Relaxed crystal structures

Sr7CaMn4Fe4O24 (R3m), relaxed in r2SCAN:
{"group": "R3m", "cell": {"a": 10.775, "c": 13.196}, "sites": [["Sr", "3a", 0, 0, 0], ["Sr", "9b", 0.1663, 0.8337, 0.3325], ["Sr", "9b", 0.1671, 0.8329, 0.833], ["Ca", "3a", 0, 0, 0.4958], ["Mn", "3a", 0, 0, 0.2497], ["Mn", "9b", 0.1672, 0.8328, 0.0827], ["Fe", "3a", 0, 0, 0.7484], ["Fe", "9b", 0.166, 0.834, 0.5823], ["O", "9b", 0.0818, 0.9182, 0.6657], ["O", "9b", 0.0833, 0.9167, 0.1672], ["O", "9b", 0.2513, 0.7487, 0.0019], ["O", "9b", 0.2506, 0.7494, 0.4982], ["O", "18c", -0.0001, 0.2506, -0.0005], ["O", "18c", 0.0857, 0.4191, 0.1664]]}

Sr7MgMn4Fe4O24 (R3m), relaxed in r2SCAN:
{"group": "R3m", "cell": {"a": 10.749, "c": 13.218}, "sites": [["Sr", "3a", 0, 0, 0], ["Sr", "9b", 0.1686, 0.8314, 0.3346], ["Sr", "9b", 0.1659, 0.8341, 0.8355], ["Mg", "3a", 0, 0, 0.458], ["Mn", "3a", 0, 0, 0.2482], ["Mn", "9b", 0.1671, 0.8329, 0.0855], ["Fe", "3a", 0, 0, 0.7499], ["Fe", "9b", 0.165, 0.835, 0.5845], ["O", "9b", 0.0832, 0.9168, 0.6729], ["O", "9b", 0.0833, 0.9167, 0.1702], ["O", "9b", 0.2534, 0.7466, 0.0083], ["O", "9b", 0.2504, 0.7496, 0.5023], ["O", "18c", 0.0009, 0.252, 0.0021], ["O", "18c", 0.0869, 0.4203, 0.1692]]}

Ba7MgMn4Fe4O24 (Cm), relaxed in r2SCAN:
{"group": "Cm", "cell": {"a": 11.548, "b": 11.338, "c": 7.593, "beta": 90.16}, "sites": [["Ba", "2a", 0, 0, 0], ["Ba", "2a", 0.0042, 0, 0.5062], ["Ba", "2a", 0.4985, 0, 0.4936], ["Ba", "4b", 0.2492, 0.2485, 0.502], ["Ba", "4b", 0.2532, 0.2472, 0.0034], ["Mg", "2a", 0.5753, 0, 0.0065], ["Mn", "2a", 0.7599, 0, 0.2557], ["Mn", "2a", 0.7619, 0, 0.7479], ["Mn", "4b", 0.0085, 0.2619, 0.7617], ["Fe", "2a", 0.2534, 0, 0.2495], ["Fe", "2a", 0.2761, 0, 0.7574], ["Fe", "4b", 0.0125, 0.252, 0.2493], ["O", "2a", 0.243, 0, 0.9905], ["O", "2a", 0.2449, 0, 0.5193], ["O", "2a", 0.7314, 0, 0.5036], ["O", "2a", 0.7499, 0, 0.0009], ["O", "4b", 0.0005, 0.2582, 0.4974], ["O", "4b", 0.106, 0.3832, 0.7859], ["O", "4b", 0.1094, 0.144, 0.7547], ["O", "4b", 0.1127, 0.3822, 0.2224], ["O", "4b", 0.1244, 0.1233, 0.2512], ["O", "4b", 0.3573, 0.1145, 0.2548], ["O", "4b", 0.3609, 0.381, 0.7439], ["O", "4b", 0.3641, 0.3814, 0.2613], ["O", "4b", 0.3715, 0.1278, 0.7507], ["O", "4b", 0.4867, 0.2553, 0.006]]}

Ba7CaMn4Fe4O24 (R3m), relaxed in r2SCAN:
{"group": "R3m", "cell": {"a": 11.047, "c": 13.547}, "sites": [["Ba", "3a", 0, 0, 0], ["Ba", "9b", 0.1667, 0.8333, 0.333], ["Ba", "9b", 0.1669, 0.8331, 0.8332], ["Ca", "3a", 0, 0, 0.4949], ["Mn", "3a", 0, 0, 0.2471], ["Mn", "9b", 0.1692, 0.8308, 0.0813], ["Fe", "3a", 0, 0, 0.7451], ["Fe", "9b", 0.1659, 0.8341, 0.5805], ["O", "9b", 0.08, 0.92, 0.666], ["O", "9b", 0.0818, 0.9182, 0.1706], ["O", "9b", 0.2515, 0.7485, 0.0072], ["O", "9b", 0.2501, 0.7499, 0.4991], ["O", "18c", 0.001, 0.2518, 0.0013], ["O", "18c", 0.0893, 0.4224, 0.1679]]}

Ra7CaMn4Fe4O24 (R3m), relaxed in r2SCAN:
{"group": "R3m", "cell": {"a": 11.365, "c": 14.045}, "sites": [["Ra", "3a", 0, 0, 0], ["Ra", "9b", 0.1671, 0.8329, 0.3344], ["Ra", "9b", 0.1663, 0.8337, 0.8342], ["Ca", "3a", 0, 0, 0.4863], ["Mn", "3a", 0, 0, 0.2414], ["Mn", "9b", 0.1717, 0.8283, 0.0754], ["Fe", "3a", 0, 0, 0.7563], ["Fe", "9b", 0.1521, 0.8479, 0.5792], ["O", "9b", 0.0811, 0.9189, 0.6651], ["O", "9b", 0.0788, 0.9212, 0.1789], ["O", "9b", 0.2521, 0.7479, 0.0159], ["O", "9b", 0.2559, 0.7441, 0.4919], ["O", "18c", 0.0119, 0.2585, 0.0094], ["O", "18c", 0.089, 0.4229, 0.1703]]}

Sr7CaMn4Fe4O24 (R3m), relaxed in r2SCAN+U:
{"group": "R3m", "cell": {"a": 10.822, "c": 13.254}, "sites": [["Sr", "3a", 0, 0, 0], ["Sr", "9b", 0.1663, 0.8337, 0.3326], ["Sr", "9b", 0.1671, 0.8329, 0.8331], ["Ca", "3a", 0, 0, 0.4961], ["Mn", "3a", 0, 0, 0.2498], ["Mn", "9b", 0.1672, 0.8328, 0.0829], ["Fe", "3a", 0, 0, 0.7485], ["Fe", "9b", 0.1661, 0.8339, 0.5825], ["O", "9b", 0.0817, 0.9183, 0.6657], ["O", "9b", 0.0831, 0.9169, 0.1674], ["O", "9b", 0.2515, 0.7485, 0.0018], ["O", "9b", 0.2507, 0.7493, 0.4982], ["O", "18c", 0.0012, 0.2513, 0.0001], ["O", "18c", 0.0864, 0.4185, 0.1658]]}
